Relaxed structures from a DFT study of rutile TiO2 with 2 Ga for Ti and 1 O vacancy in 8 formula units; lowest arrangement found, (001) film at +2% biaxial strain

They can include metastable forms, forms that only their symmetry keeps from distorting, and reference structures, such as a clean host or a free molecule. Many lattices were held, and may come from another functional. Learned potentials proposed many of the starting structures, and made any amorphous part.

A crystal, started in the rutile structure (2 Ga, 15 O and 6 Ti atoms), relaxed in PBEsol while clamped as a (001) film:
23
Lattice="4.7633 4.7667 0.0158 4.6054 -4.6088 -0.0019 -4.7056 -0.1034 -5.8707" pbc="T T T"
O 3.019 -1.57 -5.859
O -1.487 -1.476 -5.849
Ga 4.364 -0.233 -5.833
Ti -0.155 -0.045 -5.835
O 1.428 1.444 -5.849
Ti 2.329 2.281 -4.522
O 0.878 -0.911 -4.371
O -0.924 0.88 -4.383
O 3.746 0.947 -4.396
O 0.932 3.768 -4.387
Ga 2.423 -2.189 -4.208
O 3.331 3.342 -2.959
O 1.373 -3.227 -2.928
Ti 0.175 0.046 -2.897
Ti 4.808 0.14 -2.936
O 1.472 1.476 -2.895
O 3.275 -1.321 -2.779
Ti 2.503 2.537 -1.673
Ti 2.38 -2.34 -1.498
O 3.689 -3.727 -1.426
O 0.863 -0.889 -1.428
O 5.578 -0.827 -1.445
O 3.754 0.988 -1.425

A crystal, started in the rutile structure (2 Ga, 15 O and 6 Ti atoms), relaxed in r2SCAN+rVV10 while clamped as a (001) film:
23
Lattice="4.7465 4.7468 0.0173 4.5975 -4.598 -0.0004 -4.6914 -0.0961 -5.8841" pbc="T T T"
O 3.021 -1.563 -5.865
O -1.478 -1.47 -5.865
O 1.42 1.43 -5.857
Ga 4.365 -0.233 -5.841
Ti -0.122 -0.032 -5.84
Ti 2.313 2.286 -4.525
O 0.876 -0.917 -4.379
O -0.928 0.879 -4.391
O 3.747 0.944 -4.409
O 0.935 3.758 -4.403
Ga 2.407 -2.19 -4.226
O 3.317 3.326 -2.959
O 1.374 -3.219 -2.933
Ti 0.155 0.051 -2.895
Ti 4.784 0.154 -2.943
O 1.462 1.463 -2.907
O 3.266 -1.324 -2.804
Ti 2.489 2.524 -1.664
Ti 2.382 -2.308 -1.497
O 3.691 -3.719 -1.421
O 0.868 -0.892 -1.426
O 5.565 -0.837 -1.445
O 3.742 0.979 -1.43

A crystal, started in the rutile structure (2 Ga, 15 O and 6 Ti atoms), relaxed in LDA while clamped as a (001) film:
23
Lattice="4.7156 4.7155 0.0158 4.5657 -4.5658 0 -4.6619 -0.097 -5.8223" pbc="T T T"
O 3.002 -1.559 -5.804
O -1.464 -1.459 -5.803
Ga 4.331 -0.232 -5.786
Ti -0.093 -0.066 -5.783
O 1.411 1.416 -5.801
Ti 2.295 2.29 -4.48
O 3.716 0.933 -4.359
O 0.928 3.72 -4.357
O 0.874 -0.91 -4.335
O -0.912 0.875 -4.336
Ga 2.398 -2.17 -4.172
O 1.362 -3.2 -2.903
Ti 0.123 0.088 -2.87
Ti 4.725 0.152 -2.91
O 1.457 1.458 -2.87
O 3.302 3.307 -2.945
O 3.255 -1.306 -2.758
Ti 2.487 2.5 -1.654
Ti 2.315 -2.281 -1.482
O 3.659 -3.699 -1.415
O 0.862 -0.9 -1.416
O 5.534 -0.833 -1.422
O 3.726 0.974 -1.419
